Relaxed structures from a DFT study of a free-standing (001) film of 4 cation layers cut from non-polar orthorhombic (Pbcn) Hf0.5Zr0.5O2; indexed on a 5.0 × 5.7 × 5.2 Å cell, Hf and Zr in alternate planes, bare

They can include metastable forms, forms that only their symmetry keeps from distorting, and reference structures, such as a clean host or a free molecule. Many lattices were held, and may come from another functional. Learned potentials proposed many of the starting structures, and made any amorphous part.

A film (4 Hf, 16 O and 4 Zr atoms), relaxed in r2SCAN+rVV10:
24
Lattice="4.9509 0 0 0 5.6926 0 0 0 23.6" pbc="T T F"
O 3.498 2.429 7.038
O 3.425 5.282 7.024
Hf 4.483 0.994 7.938
Zr 2.429 3.848 7.894
O 1.12 2.203 8.675
O 0.796 5.07 8.705
O 3.576 0.673 9.661
O 3.301 3.517 9.663
Zr 2.077 1.835 10.467
Hf 4.755 4.697 10.468
O 0.802 0.597 11.426
O 1.073 3.449 11.395
O 3.278 2.213 12.204
O 3.55 5.065 12.173
Hf 4.546 0.965 13.131
Zr 2.274 3.827 13.132
O 1.049 2.146 13.935
O 0.776 4.99 13.94
O 3.554 0.592 14.894
O 3.23 3.459 14.923
Zr 1.92 1.813 15.705
Hf 4.818 4.668 15.662
O 0.923 0.381 16.576
O 0.855 3.235 16.562
